Relaxed structures: Fm-3m Rh(110) on P42/mnm MoO2(101)

8 cells of Rh(110) on 3 of MoO2(101), with [1-10] along [10-1]; the film is strained by +4.5% and −2.9% in the plane and +0.2% along its normal. The learned potential PET-MAD placed the film on the substrate, for up to three pairs of terminations. DFT then relaxed up to 6 Å on each side of the interface, with the rest of the substrate held and the rest of the film rigid, and the same atoms of each slab alone.

The interface (Mo30O60Rh72), relaxed in r2SCAN+rVV10:
162
Lattice="0 5.6079 0 -14.7359 0 0 0 0 36" pbc="T T F"
O -13.614 1.42 6.569
O -8.702 1.42 6.569
O -3.791 1.42 6.569
O -13.398 4.228 6.57
O -8.486 4.228 6.57
O -3.574 4.228 6.57
Mo -12.435 2.648 7.307
Mo -7.523 2.648 7.307
Mo -2.611 2.648 7.307
Mo -14.575 5.453 7.307
Mo -9.663 5.453 7.307
Mo -4.751 5.453 7.307
O -11.18 1.129 7.768
O -6.268 1.129 7.768
O -1.356 1.129 7.768
O -10.923 3.932 7.766
O -6.011 3.932 7.766
O -1.099 3.932 7.766
O -13.655 0.258 8.921
O -8.743 0.258 8.921
O -3.831 0.258 8.921
O -13.36 3.062 8.918
O -8.448 3.062 8.918
O -3.536 3.062 8.918
Mo -12.216 1.494 9.48
Mo -7.304 1.494 9.48
Mo -2.392 1.494 9.48
Mo -9.886 4.297 9.477
Mo -4.974 4.297 9.477
Mo -0.062 4.297 9.477
O -10.812 2.633 10.238
O -5.9 2.633 10.238
O -0.988 2.633 10.238
O -11.289 5.438 10.239
O -6.377 5.438 10.239
O -1.465 5.438 10.239
O -13.261 1.468 11.267
O -8.349 1.468 11.267
O -3.437 1.468 11.267
O -13.751 4.268 11.268
O -8.839 4.268 11.268
O -3.927 4.268 11.268
Mo -9.824 2.611 12.013
Mo -4.912 2.611 12.013
Mo 0 2.611 12.013
Mo -12.28 5.415 12.013
Mo -7.368 5.415 12.013
Mo -2.456 5.415 12.013
O -10.89 1.029 12.566
O -5.984 1.037 12.57
O -1.056 1.028 12.582
O -11.223 3.832 12.582
O -6.295 3.841 12.57
O -1.389 3.833 12.566
O -8.42 0.236 13.641
O -3.52 0.233 13.649
O -8.76 3.036 13.649
O -3.86 3.04 13.642
O -13.328 0.242 13.659
O -13.687 3.045 13.659
Mo -9.845 1.445 14.207
Mo -4.958 1.473 14.206
Mo -0.063 1.498 14.233
Mo -2.435 4.249 14.207
Mo -12.216 4.303 14.233
Mo -7.322 4.276 14.205
O -6.404 2.606 14.946
O -1.526 2.562 14.891
O -10.752 5.366 14.893
O -5.875 5.409 14.945
O -11.335 2.567 14.964
O -0.945 5.371 14.964
O -8.859 1.435 16.005
O -3.992 1.453 15.994
O -3.422 4.238 16.005
O -8.29 4.256 15.993
O -13.759 1.41 16.062
O -13.257 4.215 16.062
Mo -12.264 2.474 16.757
Mo -7.431 2.51 16.825
Mo -4.85 5.314 16.825
Mo -0.018 5.278 16.758
Mo -2.664 2.495 16.994
Mo -9.618 5.298 16.992
O -11.124 0.931 17.093
O -1.157 3.734 17.092
O -6.448 0.956 17.25
O -1.491 0.98 17.181
O -10.791 3.784 17.181
O -5.833 3.76 17.249
Rh -7.976 0.714 18.735
Rh -4.308 3.518 18.736
Rh -4.242 0.779 18.838
Rh -8.042 3.584 18.837
Rh -11.795 0.875 18.928
Rh -0.553 0.867 18.939
Rh -11.73 3.671 18.939
Rh -0.487 3.678 18.928
Rh -2.475 2.279 20.136
Rh -9.808 5.083 20.136
Rh -9.827 2.237 20.179
Rh -6.142 2.207 20.193
Rh -6.142 5.011 20.193
Rh -2.456 5.04 20.179
Rh -13.504 2.27 20.25
Rh -13.515 5.075 20.25
Rh -7.982 0.843 21.471
Rh -4.284 0.837 21.502
Rh -11.654 0.855 21.511
Rh -0.638 0.852 21.521
Rh -7.998 3.641 21.502
Rh -4.301 3.647 21.471
Rh -11.645 3.656 21.521
Rh -0.628 3.66 21.511
Rh -13.504 2.236 22.881
Rh -9.814 2.241 22.873
Rh -6.145 2.247 22.855
Rh -2.463 2.248 22.868
Rh -13.515 5.04 22.881
Rh -2.468 5.045 22.873
Rh -9.819 5.052 22.868
Rh -6.138 5.051 22.855
Rh -11.668 0.839 24.208
Rh -7.984 0.839 24.208
Rh -4.3 0.839 24.208
Rh -0.616 0.839 24.208
Rh -11.668 3.643 24.208
Rh -7.984 3.643 24.208
Rh -4.3 3.643 24.208
Rh -0.616 3.643 24.208
Rh -13.509 2.24 25.5
Rh -9.825 2.24 25.5
Rh -6.141 2.24 25.5
Rh -2.457 2.24 25.5
Rh -13.509 5.045 25.5
Rh -9.825 5.045 25.5
Rh -6.141 5.045 25.5
Rh -2.457 5.045 25.5
Rh -11.665 0.84 26.872
Rh -7.981 0.84 26.872
Rh -4.297 0.84 26.872
Rh -0.613 0.84 26.872
Rh -11.665 3.644 26.872
Rh -7.981 3.644 26.872
Rh -4.297 3.644 26.872
Rh -0.613 3.644 26.872
Rh -13.507 2.238 28.231
Rh -9.823 2.238 28.231
Rh -6.139 2.238 28.231
Rh -2.455 2.238 28.231
Rh -13.507 5.042 28.231
Rh -9.823 5.042 28.231
Rh -6.139 5.042 28.231
Rh -2.455 5.042 28.231
Rh -11.665 0.835 29.433
Rh -7.981 0.835 29.433
Rh -4.296 0.835 29.433
Rh -0.613 0.835 29.433
Rh -11.665 3.639 29.433
Rh -7.981 3.639 29.433
Rh -4.296 3.639 29.433
Rh -0.613 3.639 29.433

The strained slab of Fm-3m Rh(110) alone (Rh72), relaxed in r2SCAN+rVV10:
72
Lattice="0 5.6079 0 -14.7359 0 0 0 0 24" pbc="T T F"
Rh -11.666 0.849 6.761
Rh -7.982 0.849 6.761
Rh -4.298 0.849 6.761
Rh -0.615 0.849 6.761
Rh -11.666 3.653 6.761
Rh -7.982 3.653 6.761
Rh -4.298 3.653 6.761
Rh -0.615 3.653 6.761
Rh -13.508 2.251 7.988
Rh -9.825 2.251 7.988
Rh -6.141 2.251 7.988
Rh -2.457 2.251 7.988
Rh -13.508 5.055 7.988
Rh -9.825 5.055 7.988
Rh -6.141 5.055 7.988
Rh -2.457 5.055 7.988
Rh -11.667 0.85 9.313
Rh -7.983 0.85 9.313
Rh -4.299 0.85 9.313
Rh -0.615 0.85 9.313
Rh -11.667 3.653 9.313
Rh -7.983 3.653 9.313
Rh -4.299 3.653 9.313
Rh -0.615 3.653 9.313
Rh -13.509 2.252 10.696
Rh -9.825 2.252 10.696
Rh -6.141 2.252 10.696
Rh -2.457 2.252 10.696
Rh -13.509 5.056 10.696
Rh -9.825 5.056 10.696
Rh -6.141 5.056 10.696
Rh -2.457 5.056 10.696
Rh -11.667 0.85 12.011
Rh -7.983 0.85 12.011
Rh -4.299 0.85 12.011
Rh -0.615 0.85 12.011
Rh -11.667 3.654 12.011
Rh -7.983 3.654 12.011
Rh -4.299 3.654 12.011
Rh -0.615 3.654 12.011
Rh -13.509 2.251 13.302
Rh -9.825 2.251 13.302
Rh -6.141 2.251 13.302
Rh -2.457 2.251 13.302
Rh -13.509 5.055 13.302
Rh -9.825 5.055 13.302
Rh -6.141 5.055 13.302
Rh -2.457 5.055 13.302
Rh -11.665 0.851 14.675
Rh -7.981 0.851 14.675
Rh -4.297 0.851 14.675
Rh -0.613 0.851 14.675
Rh -11.665 3.655 14.675
Rh -7.981 3.655 14.675
Rh -4.297 3.655 14.675
Rh -0.613 3.655 14.675
Rh -13.507 2.249 16.034
Rh -9.823 2.249 16.034
Rh -6.139 2.249 16.034
Rh -2.455 2.249 16.034
Rh -13.507 5.053 16.034
Rh -9.823 5.053 16.034
Rh -6.139 5.053 16.034
Rh -2.455 5.053 16.034
Rh -11.664 0.846 17.236
Rh -7.98 0.846 17.236
Rh -4.296 0.846 17.236
Rh -0.612 0.846 17.236
Rh -11.664 3.65 17.236
Rh -7.98 3.65 17.236
Rh -4.296 3.65 17.236
Rh -0.612 3.65 17.236
